Relaxed structures from a DFT study of a Si vacancy near the interface of pseudomorphic Si0.75Ge0.25 on Si(001)

They can include metastable forms and reference structures, such as a clean host or a free molecule. Learned potentials proposed many of the starting structures, and made any amorphous part.

A periodic cell (Ge30Si209, charge +2), relaxed in r2SCAN:
239
Lattice="12.174 0 0 0 12.174 0 0 0 32.9198" pbc="T T T"
Si 7.909 0.597 0.685
Si 11.557 1.852 0.69
Si 3.032 3.031 0.709
Si 6.674 4.284 0.688
Ge 10.337 5.473 0.712
Si 1.823 6.683 0.706
Si 5.463 7.923 0.703
Ge 9.115 9.133 0.711
Ge 0.622 10.308 0.689
Si 4.263 11.563 0.713
Ge 0.005 0.024 2.085
Si 3.652 1.214 2.079
Ge 7.303 2.441 2.081
Si 10.961 3.632 2.103
Si 2.4 4.85 2.06
Si 6.098 6.107 2.054
Si 9.743 7.307 2.117
Si 1.222 8.479 2.106
Si 4.849 9.736 2.086
Si 8.466 10.976 2.085
Ge 4.243 5.495 3.438
Si 7.904 6.707 3.437
Si 1.856 0.608 3.466
Si 5.463 1.795 3.459
Si 9.156 3.027 3.475
Si 0.596 4.273 3.458
Si 11.573 7.893 3.474
Si 3.032 9.133 3.465
Si 6.664 10.351 3.459
Ge 10.299 11.566 3.494
Si 6.08 0.001 4.838
Si 3.603 7.316 4.842
Si 7.287 8.515 4.79
Si 10.965 9.709 4.827
Si 2.457 10.971 4.824
Si 9.713 1.241 4.892
Ge 1.202 2.432 4.867
Ge 4.862 3.624 4.874
Ge 8.524 4.875 4.852
Si 12.17 6.075 4.855
Si 7.879 0.639 6.222
Si 10.374 5.461 6.25
Si 1.814 6.678 6.226
Ge 5.473 7.882 6.205
Ge 9.128 9.078 6.202
Ge 0.611 10.365 6.221
Si 4.253 11.612 6.2
Si 11.529 1.822 6.269
Si 3.024 3.046 6.281
Si 6.699 4.249 6.26
Si 12.166 0.024 7.644
Si 3.647 1.221 7.62
Si 7.292 2.436 7.622
Si 10.948 3.646 7.637
Si 2.419 4.871 7.625
Si 6.071 6.05 7.622
Si 9.713 7.247 7.616
Si 1.2 8.497 7.58
Ge 4.874 9.786 7.6
Ge 8.53 10.975 7.612
Si 1.828 0.624 8.994
Si 5.464 1.853 8.983
Si 9.116 3.027 8.996
Si 0.602 4.258 9.002
Si 4.253 5.441 8.987
Si 7.894 6.646 8.971
Ge 11.547 7.912 8.998
Ge 2.998 9.141 8.996
Si 6.705 10.356 9.001
Si 10.367 11.572 9.022
Ge 6.11 0.028 10.382
Si 9.72 1.209 10.371
Si 1.242 2.445 10.367
Si 4.849 3.643 10.387
Si 8.474 4.84 10.351
Si 0.017 6.073 10.38
Ge 3.649 7.266 10.402
Ge 7.305 8.501 10.372
Si 10.945 9.758 10.406
Si 2.375 10.979 10.377
Si 6.677 4.251 11.75
Ge 10.309 5.507 11.725
Si 7.946 0.63 11.796
Ge 11.575 1.787 11.752
Si 3.027 3.053 11.768
Si 1.8 6.669 11.786
Si 5.488 7.87 11.786
Si 9.129 9.154 11.77
Si 0.598 10.34 11.766
Ge 4.221 11.574 11.767
Si 3.602 1.236 13.148
Si 7.312 2.459 13.139
Si 6.077 6.056 13.147
Si 9.688 7.332 13.134
Si 1.236 8.522 13.116
Ge 10.941 3.663 13.174
Si 2.422 4.872 13.162
Ge 4.879 9.699 13.189
Si 8.521 10.959 13.154
Si -0.001 12.123 13.176
Si 1.817 0.575 14.518
Ge 5.467 1.822 14.523
Si 9.098 3.077 14.547
Si 0.612 4.259 14.535
Si 4.251 5.473 14.522
Si 7.892 6.691 14.509
Ge 11.548 7.941 14.494
Si 3.009 9.105 14.547
Si 10.331 11.544 14.527
Si 6.737 10.352 14.56
Ge 9.71 1.217 15.915
Ge 1.217 2.426 15.919
Si 4.857 3.671 15.911
Si 8.495 4.91 15.929
Si 3.642 7.29 15.894
Si 7.312 8.483 15.919
Si 10.945 9.737 15.942
Si 2.423 10.944 15.895
Si 6.074 12.139 15.923
Ge 12.144 6.1 15.963
Si 7.877 0.569 17.289
Si 11.54 1.858 17.301
Si 3.068 3.052 17.295
Si 6.685 4.246 17.265
Si 10.269 5.532 17.339
Si 1.851 6.703 17.3
Si 5.463 7.91 17.258
Si 9.127 9.1 17.283
Si 0.597 10.378 17.27
Si 4.239 11.551 17.268
Si 3.653 1.21 18.635
Si 7.297 2.418 18.641
Si 2.456 4.877 18.649
Si 6.122 6.093 18.609
Si 1.17 8.528 18.619
Si 4.839 9.724 18.627
Si 12.157 0.022 18.651
Si 10.93 3.703 18.67
Si 8.512 10.904 18.663
Si 1.821 0.616 19.997
Si 5.473 1.817 20.002
Si 9.12 3.027 20.006
Si 0.619 4.267 20.003
Si 4.289 5.484 20.011
Si 7.95 6.691 19.967
Si 11.531 7.916 19.99
Si 3.012 9.128 20.005
Si 6.663 10.337 20.001
Si 10.335 11.566 20.002
Si 8.549 4.876 21.339
Si 12.143 6.089 21.338
Si 7.335 8.518 21.328
Si 10.921 9.73 21.346
Si 9.73 1.21 21.371
Si 1.215 2.436 21.362
Si 4.876 3.651 21.358
Si 3.648 7.306 21.351
Si 2.421 10.959 21.356
Si 6.079 12.17 21.363
Si 7.905 0.603 22.724
Si 11.561 1.825 22.72
Si 3.041 3.047 22.719
Si 6.693 4.275 22.711
Si 10.348 5.477 22.732
Si 1.817 6.709 22.711
Si 5.485 7.899 22.705
Si 9.122 9.13 22.735
Si 0.604 10.336 22.712
Si 4.253 11.564 22.72
Si 3.646 1.219 24.078
Si 7.31 2.44 24.073
Si 10.954 3.646 24.087
Si 2.422 4.871 24.071
Si 6.088 6.089 24.08
Si 9.734 7.302 24.088
Si 1.207 8.521 24.08
Si 4.876 9.737 24.067
Si 8.513 10.959 24.091
Si 12.159 12.167 24.075
Si 1.819 0.604 25.434
Si 5.475 1.833 25.432
Si 9.126 3.042 25.445
Si 0.604 4.262 25.444
Si 4.25 5.483 25.434
Si 7.91 6.694 25.449
Si 11.559 7.911 25.448
Si 3.047 9.127 25.432
Si 6.689 10.345 25.446
Si 10.343 11.563 25.448
Si 6.08 0.004 26.798
Si 9.734 1.217 26.808
Si 1.21 2.432 26.8
Si 4.861 3.653 26.795
Si 8.513 4.865 26.808
Si 12.168 6.085 26.808
Si 3.646 7.305 26.798
Si 7.299 8.521 26.807
Si 10.953 9.738 26.808
Si 2.433 10.956 26.795
Si 7.904 0.608 28.164
Si 11.562 1.828 28.168
Si 3.039 3.042 28.16
Si 6.683 4.258 28.164
Si 10.339 5.473 28.167
Si 1.822 6.697 28.164
Si 5.473 7.909 28.161
Si 9.126 9.131 28.168
Si 0.61 10.346 28.161
Si 4.256 11.568 28.161
Si 0.002 0 29.522
Si 3.646 1.22 29.527
Si 7.29 2.43 29.527
Si 10.95 3.652 29.535
Si 2.43 4.87 29.522
Si 6.071 6.082 29.525
Si 9.728 7.3 29.523
Si 1.217 8.524 29.526
Si 4.867 9.736 29.517
Si 8.515 10.959 29.528
Si 1.823 0.608 30.89
Si 5.468 1.825 30.898
Si 9.117 3.038 30.888
Si 0.61 4.263 30.888
Si 4.249 5.477 30.894
Si 7.896 6.695 30.881
Si 11.559 7.907 30.875
Si 3.049 9.126 30.885
Si 6.686 10.349 30.885
Si 10.348 11.572 30.881
Si 8.488 4.865 32.236
Si 0.012 6.096 32.243
Si 7.269 8.514 32.24
Si 10.947 9.734 32.219
Si 2.466 10.959 32.238
Si 9.735 1.216 32.255
Si 1.213 2.436 32.252
Si 4.85 3.652 32.261
Si 3.643 7.303 32.262
Si 6.079 12.169 32.256

A periodic cell (Ge30Si209, net moment 2 μB), relaxed in r2SCAN:
239
Lattice="12.174 0 0 0 12.174 0 0 0 32.9198" pbc="T T T"
Si 7.913 0.598 0.69
Si 11.562 1.853 0.695
Si 3.036 3.032 0.712
Si 6.678 4.286 0.691
Ge 10.342 5.475 0.715
Si 1.828 6.685 0.71
Si 5.468 7.925 0.707
Ge 9.12 9.134 0.714
Ge 0.627 10.309 0.692
Si 4.267 11.565 0.716
Ge 0.012 0.025 2.09
Si 3.658 1.216 2.083
Ge 7.309 2.443 2.085
Si 10.967 3.633 2.108
Si 2.406 4.851 2.064
Si 6.104 6.108 2.058
Si 9.749 7.309 2.121
Si 1.229 8.481 2.11
Si 4.856 9.738 2.089
Si 8.472 10.978 2.09
Ge 4.248 5.497 3.442
Si 7.91 6.71 3.441
Si 1.862 0.611 3.471
Si 5.468 1.798 3.464
Si 9.162 3.03 3.48
Si 0.602 4.276 3.463
Si 11.58 7.895 3.479
Si 3.039 9.136 3.469
Si 6.67 10.353 3.465
Ge 10.306 11.568 3.5
Si 6.088 0.003 4.843
Si 3.612 7.32 4.846
Si 7.295 8.516 4.796
Si 10.973 9.71 4.834
Si 2.466 10.974 4.829
Si 9.721 1.243 4.897
Ge 1.209 2.436 4.873
Ge 4.869 3.627 4.88
Ge 8.531 4.878 4.857
Si 0.004 6.078 4.861
Si 7.888 0.64 6.228
Si 1.823 6.684 6.23
Ge 5.48 7.885 6.211
Ge 9.134 9.08 6.208
Ge 0.62 10.368 6.229
Si 4.262 11.615 6.206
Si 11.535 1.826 6.276
Si 3.03 3.05 6.288
Si 6.706 4.253 6.267
Si 10.381 5.466 6.256
Si 0.001 0.028 7.649
Si 3.657 1.226 7.624
Si 7.304 2.44 7.625
Si 10.957 3.652 7.644
Si 2.43 4.879 7.63
Si 6.08 6.053 7.631
Si 9.722 7.249 7.625
Si 1.21 8.5 7.59
Ge 4.883 9.787 7.606
Ge 8.537 10.975 7.62
Si 1.836 0.629 8.997
Si 5.477 1.855 8.986
Si 9.124 3.033 9.003
Si 0.614 4.268 9.005
Si 4.263 5.445 8.998
Si 7.903 6.65 8.982
Ge 11.556 7.916 9.008
Ge 3.009 9.145 9.007
Si 6.71 10.358 9.011
Si 10.374 11.575 9.027
Ge 6.117 0.032 10.386
Si 9.729 1.212 10.371
Si 1.256 2.455 10.362
Si 4.87 3.643 10.391
Si 8.484 4.846 10.364
Si 0.026 6.077 10.39
Ge 3.662 7.27 10.415
Ge 7.314 8.504 10.384
Si 10.954 9.762 10.415
Si 2.384 10.986 10.384
Ge 11.591 1.798 11.74
Ge 10.319 5.511 11.74
Si 7.948 0.639 11.796
Si 3.049 3.047 11.765
Si 6.687 4.26 11.768
Si 1.811 6.672 11.796
Si 5.5 7.875 11.807
Si 9.136 9.162 11.783
Si 0.61 10.342 11.773
Ge 4.227 11.577 11.778
Si 7.327 2.464 13.148
Si 2.456 4.86 13.148
Si 9.699 7.341 13.146
Si 1.24 8.523 13.129
Si 3.61 1.235 13.165
Ge 10.955 3.654 13.171
Si 6.093 6.067 13.177
Ge 4.887 9.71 13.202
Si 8.522 10.977 13.152
Si 0.012 12.141 13.158
Si 1.82 0.561 14.534
Ge 5.477 1.832 14.54
Si 0.655 4.238 14.503
Si 4.256 5.479 14.544
Si 7.912 6.71 14.543
Ge 11.556 7.946 14.516
Si 10.346 11.577 14.5
Si 9.105 3.093 14.558
Si 3.018 9.1 14.565
Si 6.743 10.358 14.573
Ge 9.716 1.227 15.913
Ge 1.234 2.414 15.921
Si 4.884 3.688 15.935
Si 8.542 4.921 15.938
Ge 0.036 6.048 15.897
Si 3.648 7.297 15.931
Si 7.329 8.521 15.935
Si 10.931 9.797 15.894
Si 2.41 10.919 15.924
Si 6.074 12.149 15.935
Si 7.873 0.599 17.306
Si 11.557 1.829 17.314
Si 3.082 3.054 17.303
Si 6.721 4.292 17.29
Si 10.382 5.513 17.327
Si 1.825 6.704 17.324
Si 5.484 7.919 17.283
Si 9.175 9.133 17.304
Si 0.56 10.324 17.296
Si 4.23 11.542 17.281
Si 3.65 1.207 18.646
Si 7.306 2.449 18.648
Si 8.478 10.942 18.65
Si 10.972 3.665 18.659
Si 2.478 4.88 18.659
Si 6.192 6.135 18.655
Si 10.057 7.426 18.692
Si 0.919 8.422 18.665
Si 4.762 9.7 18.65
Si 12.147 12.162 18.651
Si 1.811 0.598 20
Si 5.477 1.826 20.006
Si 9.138 3.054 20.009
Si 0.634 4.273 20.014
Si 4.326 5.502 20.008
Si 8.098 6.769 19.996
Si 2.858 9.067 19.992
Si 6.63 10.323 20.002
Si 10.314 11.552 20.011
Si 10.927 9.732 21.347
Si 9.729 1.22 21.366
Si 1.219 2.429 21.363
Si 4.878 3.658 21.364
Si 8.544 4.894 21.357
Si 0.007 6.086 21.352
Si 3.631 7.304 21.357
Si 7.312 8.524 21.361
Si 2.404 10.936 21.355
Si 6.075 12.167 21.361
Si 7.905 0.602 22.721
Si 11.561 1.825 22.72
Si 3.043 3.048 22.719
Si 6.707 4.272 22.714
Si 10.365 5.487 22.717
Si 1.813 6.692 22.719
Si 5.471 7.913 22.708
Si 9.129 9.136 22.726
Si 0.579 10.332 22.708
Si 4.243 11.554 22.71
Si 3.644 1.213 24.074
Si 7.305 2.438 24.075
Si 10.959 3.652 24.084
Si 2.427 4.866 24.085
Si 6.079 6.089 24.077
Si 9.738 7.305 24.08
Si 1.208 8.52 24.078
Si 4.868 9.737 24.075
Si 8.518 10.96 24.092
Si 12.162 12.168 24.079
Si 1.819 0.608 25.438
Si 5.474 1.824 25.433
Si 9.128 3.04 25.442
Si 0.606 4.26 25.448
Si 4.257 5.476 25.441
Si 7.909 6.695 25.438
Si 11.56 7.913 25.445
Si 3.039 9.13 25.435
Si 6.688 10.347 25.445
Si 10.344 11.567 25.45
Si 6.08 0.002 26.803
Si 9.736 1.219 26.812
Si 1.214 2.433 26.806
Si 4.866 3.648 26.799
Si 8.514 4.866 26.802
Si 12.168 6.087 26.808
Si 3.647 7.305 26.798
Si 7.302 8.52 26.802
Si 10.954 9.739 26.808
Si 2.433 10.958 26.799
Si 7.905 0.607 28.167
Si 11.564 1.829 28.171
Si 3.043 3.043 28.165
Si 6.689 4.255 28.165
Si 10.34 5.473 28.165
Si 1.824 6.698 28.164
Si 5.475 7.909 28.158
Si 9.126 9.131 28.167
Si 0.61 10.349 28.163
Si 4.255 11.568 28.166
Si 0.003 0 29.527
Si 3.649 1.22 29.532
Si 7.296 2.431 29.532
Si 10.953 3.654 29.536
Si 2.434 4.872 29.524
Si 6.075 6.082 29.523
Si 9.73 7.3 29.523
Si 1.219 8.524 29.526
Si 4.87 9.735 29.518
Si 8.518 10.958 29.53
Si 1.825 0.609 30.894
Si 5.472 1.826 30.901
Si 9.122 3.038 30.892
Si 0.613 4.265 30.89
Si 4.254 5.479 30.896
Si 7.899 6.695 30.882
Si 11.561 7.908 30.876
Si 3.052 9.126 30.887
Si 6.688 10.348 30.887
Si 10.349 11.572 30.885
Si 8.493 4.866 32.239
Si 0.017 6.097 32.246
Si 7.273 8.514 32.242
Si 10.951 9.735 32.221
Si 2.471 10.96 32.241
Si 9.741 1.217 32.26
Si 1.217 2.438 32.255
Si 4.855 3.653 32.264
Si 3.648 7.304 32.266
Si 6.084 12.17 32.259

A periodic cell (Ge30Si209, charge -2, net moment 2 μB), relaxed in r2SCAN:
239
Lattice="12.174 0 0 0 12.174 0 0 0 32.9198" pbc="T T T"
Si 7.914 0.599 0.682
Si 11.564 1.854 0.69
Si 3.039 3.033 0.705
Si 6.68 4.287 0.683
Ge 10.344 5.476 0.71
Si 1.831 6.685 0.704
Si 5.47 7.926 0.699
Ge 9.121 9.135 0.708
Ge 0.63 10.309 0.686
Si 4.27 11.565 0.709
Ge 0.015 0.026 2.088
Si 3.661 1.216 2.08
Ge 7.31 2.444 2.082
Si 10.969 3.634 2.106
Si 2.409 4.851 2.061
Si 6.107 6.109 2.054
Si 9.751 7.31 2.119
Si 1.232 8.481 2.107
Si 4.858 9.739 2.086
Si 8.473 10.979 2.087
Ge 4.251 5.498 3.443
Si 7.912 6.711 3.442
Si 1.866 0.61 3.472
Si 5.47 1.798 3.466
Si 9.163 3.03 3.481
Si 0.604 4.276 3.464
Si 11.582 7.896 3.48
Si 3.041 9.136 3.47
Si 6.672 10.353 3.465
Ge 10.308 11.568 3.501
Si 6.089 0.003 4.848
Si 7.296 8.517 4.801
Si 10.975 9.71 4.838
Si 2.468 10.974 4.834
Si 9.721 1.245 4.901
Ge 1.212 2.435 4.877
Ge 4.871 3.627 4.886
Ge 8.533 4.879 4.862
Si 0.006 6.078 4.865
Si 3.615 7.32 4.851
Si 7.889 0.641 6.237
Si 1.825 6.683 6.238
Ge 5.482 7.886 6.221
Ge 9.136 9.082 6.216
Ge 0.622 10.367 6.236
Si 4.263 11.615 6.215
Si 11.536 1.826 6.281
Si 3.033 3.049 6.298
Si 6.709 4.253 6.277
Si 10.383 5.466 6.264
Si 3.659 1.225 7.638
Si 7.305 2.44 7.639
Si 2.431 4.878 7.642
Si 6.082 6.053 7.644
Si 9.723 7.25 7.635
Si 1.212 8.499 7.601
Ge 4.884 9.788 7.621
Ge 8.54 10.977 7.633
Si 0.001 0.029 7.658
Si 10.96 3.651 7.654
Si 1.835 0.63 9.011
Si 5.479 1.854 9.006
Si 9.129 3.032 9.017
Si 0.615 4.266 9.022
Si 4.263 5.444 9.013
Si 7.906 6.652 8.997
Ge 11.557 7.916 9.022
Ge 3.008 9.142 9.024
Si 6.713 10.359 9.027
Si 10.379 11.577 9.044
Ge 6.122 0.031 10.411
Si 9.737 1.215 10.394
Si 1.252 2.453 10.385
Si 4.866 3.643 10.413
Si 8.491 4.846 10.378
Si 0.026 6.076 10.408
Ge 3.661 7.267 10.437
Ge 7.317 8.506 10.405
Si 10.956 9.762 10.433
Si 2.379 10.986 10.398
Si 7.962 0.635 11.824
Ge 11.592 1.799 11.78
Si 3.04 3.051 11.794
Si 6.692 4.259 11.78
Ge 10.322 5.512 11.765
Si 1.807 6.674 11.821
Si 5.501 7.875 11.827
Si 9.142 9.161 11.808
Si 0.609 10.34 11.797
Ge 4.222 11.577 11.792
Si 3.602 1.231 13.185
Si 7.336 2.467 13.166
Ge 10.96 3.665 13.212
Si 2.442 4.866 13.184
Si 6.104 6.062 13.191
Si 9.706 7.341 13.177
Si 1.233 8.522 13.159
Ge 4.876 9.712 13.219
Si 8.538 10.972 13.188
Si 0.01 12.13 13.196
Ge 5.478 1.832 14.544
Si 1.822 0.547 14.569
Si 9.103 3.104 14.593
Si 0.642 4.271 14.569
Si 4.264 5.483 14.553
Si 7.915 6.706 14.566
Ge 11.556 7.945 14.561
Si 3.013 9.102 14.59
Si 6.737 10.354 14.58
Si 10.362 11.547 14.563
Ge 9.722 1.228 15.935
Ge 1.228 2.413 15.942
Si 4.885 3.684 15.938
Si 3.648 7.289 15.942
Si 7.329 8.528 15.942
Si 6.075 12.152 15.94
Si 8.563 4.936 15.987
Ge 0.021 6.079 15.997
Si 10.945 9.765 15.989
Si 2.386 10.9 15.977
Si 7.87 0.605 17.315
Si 11.558 1.83 17.347
Si 3.088 3.046 17.311
Si 6.71 4.294 17.295
Si 5.485 7.919 17.277
Si 9.138 9.102 17.348
Si 4.241 11.538 17.287
Si 10.34 5.597 17.436
Si 1.862 6.731 17.372
Si 0.593 10.238 17.407
Si 3.657 1.201 18.651
Si 7.303 2.455 18.653
Si 10.967 3.687 18.676
Si 2.453 4.858 18.661
Si 6.109 6.113 18.66
Si 4.848 9.722 18.656
Si 8.507 10.961 18.652
Si 12.154 12.143 18.669
Si 9.924 7.487 18.894
Si 1.049 8.36 18.874
Si 1.819 0.597 20.006
Si 5.479 1.827 20.009
Si 9.133 3.058 20.015
Si 0.619 4.309 20.036
Si 4.277 5.489 20.012
Si 7.958 6.745 19.985
Si 3.001 9.094 19.984
Si 6.682 10.338 20.007
Si 10.333 11.519 20.034
Si 0.033 6.32 21.125
Si 10.915 9.506 21.124
Si 1.219 2.442 21.348
Si 9.734 1.21 21.351
Si 4.882 3.66 21.365
Si 8.545 4.912 21.351
Si 3.656 7.309 21.375
Si 7.295 8.521 21.378
Si 2.409 10.923 21.35
Si 6.077 12.168 21.362
Si 10.446 5.558 22.595
Si 0.506 10.27 22.592
Si 7.91 0.607 22.716
Si 11.564 1.827 22.705
Si 3.043 3.047 22.713
Si 6.72 4.273 22.71
Si 1.791 6.683 22.663
Si 5.475 7.915 22.726
Si 9.161 9.147 22.666
Si 4.236 11.557 22.708
Si 10.966 3.704 24.01
Si 9.75 7.309 24.024
Si 1.202 8.52 24.023
Si 12.161 12.123 24.008
Si 3.646 1.214 24.068
Si 7.308 2.44 24.07
Si 2.428 4.885 24.053
Si 6.091 6.088 24.078
Si 4.862 9.742 24.077
Si 8.525 10.945 24.058
Si 1.801 0.59 25.399
Si 5.476 1.826 25.426
Si 9.152 3.063 25.401
Si 0.605 4.265 25.411
Si 4.256 5.477 25.423
Si 7.935 6.696 25.412
Si 11.563 7.914 25.406
Si 3.018 9.132 25.409
Si 6.697 10.35 25.426
Si 10.35 11.565 25.414
Si 6.085 0 26.789
Si 9.748 1.228 26.771
Si 1.208 2.429 26.767
Si 4.866 3.652 26.787
Si 8.524 4.869 26.782
Si 12.171 6.091 26.779
Si 3.643 7.309 26.775
Si 7.311 8.518 26.779
Si 10.957 9.737 26.779
Si 2.428 10.957 26.779
Si 7.917 0.615 28.14
Si 11.566 1.83 28.148
Si 3.036 3.039 28.139
Si 6.696 4.258 28.146
Si 10.348 5.476 28.147
Si 1.823 6.698 28.144
Si 5.477 7.91 28.134
Si 9.133 9.133 28.147
Si 0.606 10.348 28.146
Si 4.253 11.567 28.147
Si 0.003 0.002 29.51
Si 3.648 1.221 29.514
Si 7.302 2.433 29.514
Si 10.957 3.654 29.519
Si 2.433 4.87 29.505
Si 6.078 6.085 29.505
Si 9.734 7.302 29.508
Si 1.22 8.524 29.511
Si 4.872 9.735 29.5
Si 8.523 10.963 29.509
Si 1.826 0.61 30.881
Si 5.474 1.827 30.883
Si 9.126 3.04 30.879
Si 0.616 4.264 30.878
Si 4.255 5.478 30.879
Si 7.901 6.697 30.868
Si 11.563 7.908 30.866
Si 3.054 9.125 30.873
Si 6.692 10.352 30.87
Si 10.351 11.574 30.872
Si 1.22 2.438 32.247
Si 8.495 4.868 32.228
Si 0.019 6.097 32.237
Si 7.276 8.517 32.23
Si 10.953 9.736 32.212
Si 2.474 10.96 32.23
Si 6.086 12.172 32.247
Si 9.743 1.219 32.251
Si 4.857 3.653 32.252
Si 3.65 7.303 32.254

A periodic cell (Ge30Si209, charge -1, net moment 1 μB), relaxed in r2SCAN:
239
Lattice="12.174 0 0 0 12.174 0 0 0 32.9198" pbc="T T T"
Si 7.899 0.595 0.68
Si 11.548 1.851 0.685
Si 3.023 3.03 0.704
Si 6.665 4.283 0.681
Ge 10.328 5.472 0.706
Si 1.814 6.682 0.702
Si 5.453 7.92 0.697
Ge 9.105 9.131 0.705
Ge 0.614 10.306 0.684
Si 4.255 11.562 0.707
Ge 0.005 0.026 2.083
Si 3.651 1.215 2.077
Ge 7.301 2.443 2.078
Si 10.96 3.633 2.101
Si 2.399 4.851 2.059
Si 6.097 6.107 2.051
Si 9.742 7.309 2.115
Si 1.222 8.48 2.105
Si 4.848 9.737 2.082
Si 8.464 10.977 2.083
Ge 4.243 5.5 3.44
Si 7.904 6.712 3.436
Si 1.857 0.612 3.468
Si 5.462 1.799 3.461
Si 9.155 3.031 3.475
Si 0.596 4.277 3.46
Si 11.574 7.896 3.476
Si 3.033 9.138 3.466
Si 6.664 10.354 3.46
Ge 10.301 11.568 3.496
Si 6.087 0.007 4.842
Si 3.614 7.326 4.847
Si 7.295 8.521 4.794
Si 10.973 9.713 4.833
Si 2.465 10.978 4.829
Si 9.72 1.247 4.894
Ge 1.21 2.439 4.872
Ge 4.869 3.631 4.879
Ge 8.532 4.882 4.855
Si 0.005 6.082 4.86
Si 7.889 0.646 6.228
Si 1.826 6.69 6.233
Ge 5.482 7.895 6.216
Ge 9.135 9.087 6.21
Ge 0.621 10.372 6.231
Si 4.262 11.621 6.209
Si 11.536 1.831 6.275
Si 3.033 3.056 6.29
Si 6.708 4.26 6.267
Si 10.383 5.471 6.256
Si 3.664 1.234 7.63
Si 7.312 2.448 7.627
Si 10.965 3.659 7.645
Si 2.439 4.886 7.634
Si 6.088 6.062 7.634
Si 9.73 7.257 7.627
Si 1.22 8.507 7.596
Ge 4.893 9.801 7.617
Ge 8.545 10.985 7.624
Si 0.005 0.037 7.652
Si 1.841 0.641 9.002
Si 5.489 1.866 8.992
Si 9.134 3.043 9.007
Si 0.622 4.277 9.011
Si 4.274 5.455 9.004
Si 7.913 6.66 8.986
Ge 11.565 7.924 9.014
Ge 3.02 9.153 9.018
Si 6.723 10.376 9.025
Si 10.383 11.585 9.036
Ge 6.14 0.056 10.407
Si 9.743 1.227 10.382
Si 1.265 2.467 10.373
Si 4.889 3.656 10.398
Si 8.503 4.858 10.369
Si 0.039 6.086 10.399
Ge 3.681 7.279 10.429
Ge 7.33 8.517 10.391
Si 10.968 9.773 10.424
Si 2.395 11.001 10.39
Si 7.974 0.673 11.829
Ge 11.599 1.814 11.758
Si 3.065 3.065 11.768
Si 6.712 4.273 11.777
Ge 10.335 5.524 11.754
Si 1.826 6.683 11.806
Si 5.524 7.883 11.82
Si 9.153 9.173 11.794
Si 0.625 10.353 11.784
Ge 4.24 11.597 11.781
Si 1.256 8.534 13.142
Si 3.634 1.261 13.169
Si 7.371 2.512 13.194
Ge 10.972 3.674 13.197
Si 2.478 4.874 13.159
Si 6.137 6.075 13.191
Si 9.72 7.355 13.163
Ge 4.9 9.727 13.199
Si 8.543 10.99 13.163
Si 0.025 12.151 13.172
Si 1.844 0.582 14.532
Ge 5.501 1.862 14.55
Si 0.677 4.258 14.52
Si 4.294 5.489 14.54
Ge 11.58 7.946 14.534
Si 10.362 11.577 14.523
Si 9.142 3.172 14.638
Si 7.949 6.719 14.578
Si 3.043 9.111 14.567
Si 6.752 10.377 14.569
Ge 9.73 1.243 15.922
Ge 1.254 2.428 15.93
Ge 0.055 6.054 15.934
Si 3.704 7.304 15.921
Si 7.344 8.546 15.932
Si 10.942 9.781 15.929
Si 2.427 10.94 15.913
Si 6.088 12.168 15.933
Si 4.927 3.718 15.954
Si 8.655 5.031 16.079
Si 7.879 0.617 17.307
Si 11.568 1.842 17.32
Si 3.108 3.07 17.306
Si 6.764 4.342 17.317
Si 1.896 6.709 17.288
Si 5.521 7.923 17.288
Si 9.149 9.153 17.301
Si 0.597 10.332 17.281
Si 4.247 11.555 17.272
Si 10.499 5.734 17.544
Si 3.657 1.212 18.64
Si 7.312 2.468 18.649
Si 10.979 3.693 18.647
Si 1.009 8.426 18.627
Si 4.795 9.714 18.636
Si 8.47 10.945 18.646
Si 12.145 12.156 18.645
Si 2.487 4.889 18.662
Si 6.25 6.174 18.705
Si 11.041 7.568 19.604
Si 1.81 0.588 19.987
Si 5.478 1.831 20.001
Si 9.143 3.069 20.007
Si 0.639 4.234 20.01
Si 4.34 5.513 19.997
Si 8.185 6.846 19.995
Si 2.908 9.077 19.957
Si 6.634 10.317 20.007
Si 10.308 11.523 19.998
Si 12.048 6.082 21.243
Si 10.839 9.542 21.173
Si 9.714 1.203 21.344
Si 8.497 4.913 21.34
Si 3.599 7.298 21.34
Si 2.378 10.912 21.331
Si 1.21 2.403 21.359
Si 4.86 3.658 21.356
Si 7.248 8.493 21.374
Si 6.053 12.161 21.352
Si 1.724 6.693 22.632
Si 0.497 10.252 22.598
Si 7.885 0.596 22.709
Si 11.538 1.801 22.705
Si 3.025 3.035 22.708
Si 6.684 4.26 22.707
Si 10.32 5.442 22.712
Si 5.414 7.909 22.715
Si 9.085 9.122 22.698
Si 4.21 11.544 22.695
Si 2.366 4.874 24.025
Si 1.163 8.504 24.031
Si 12.121 12.103 24.01
Si 3.619 1.199 24.062
Si 7.276 2.425 24.066
Si 10.93 3.625 24.074
Si 6.044 6.079 24.063
Si 9.704 7.288 24.053
Si 4.826 9.733 24.073
Si 8.499 10.945 24.069
Si 1.774 0.57 25.39
Si 5.448 1.808 25.422
Si 9.1 3.024 25.432
Si 0.577 4.245 25.426
Si 4.203 5.472 25.401
Si 7.88 6.683 25.421
Si 11.526 7.897 25.418
Si 2.989 9.12 25.41
Si 6.664 10.336 25.423
Si 10.319 11.551 25.428
Si 9.714 1.204 26.794
Si 1.184 2.406 26.769
Si 4.825 3.643 26.768
Si 8.487 4.856 26.786
Si 12.141 6.075 26.786
Si 3.611 7.296 26.772
Si 7.276 8.509 26.785
Si 10.928 9.724 26.788
Si 2.395 10.944 26.779
Si 6.058 12.16 26.789
Si 3.011 3.022 28.137
Si 6.654 4.248 28.14
Si 10.315 5.465 28.148
Si 1.796 6.687 28.146
Si 5.444 7.899 28.135
Si 4.227 11.553 28.144
Si 7.883 0.596 28.152
Si 11.541 1.819 28.153
Si 9.102 9.121 28.151
Si 0.579 10.338 28.151
Si 3.628 1.208 29.513
Si 7.272 2.425 29.51
Si 10.933 3.646 29.519
Si 2.41 4.857 29.502
Si 6.051 6.075 29.504
Si 9.71 7.292 29.509
Si 1.197 8.515 29.513
Si 4.846 9.725 29.501
Si 8.498 10.949 29.517
Si 12.155 12.167 29.514
Si 1.807 0.602 30.88
Si 5.452 1.818 30.885
Si 9.1 3.034 30.875
Si 0.594 4.257 30.877
Si 4.231 5.468 30.878
Si 7.877 6.688 30.866
Si 11.541 7.901 30.865
Si 3.031 9.117 30.875
Si 6.667 10.34 30.872
Si 10.329 11.567 30.874
Si 9.724 1.215 32.248
Si 1.204 2.433 32.244
Si 8.477 4.862 32.226
Si 0.003 6.092 32.235
Si 7.257 8.509 32.23
Si 10.937 9.73 32.212
Si 2.457 10.955 32.23
Si 6.069 12.165 32.246
Si 4.84 3.648 32.25
Si 3.632 7.296 32.253
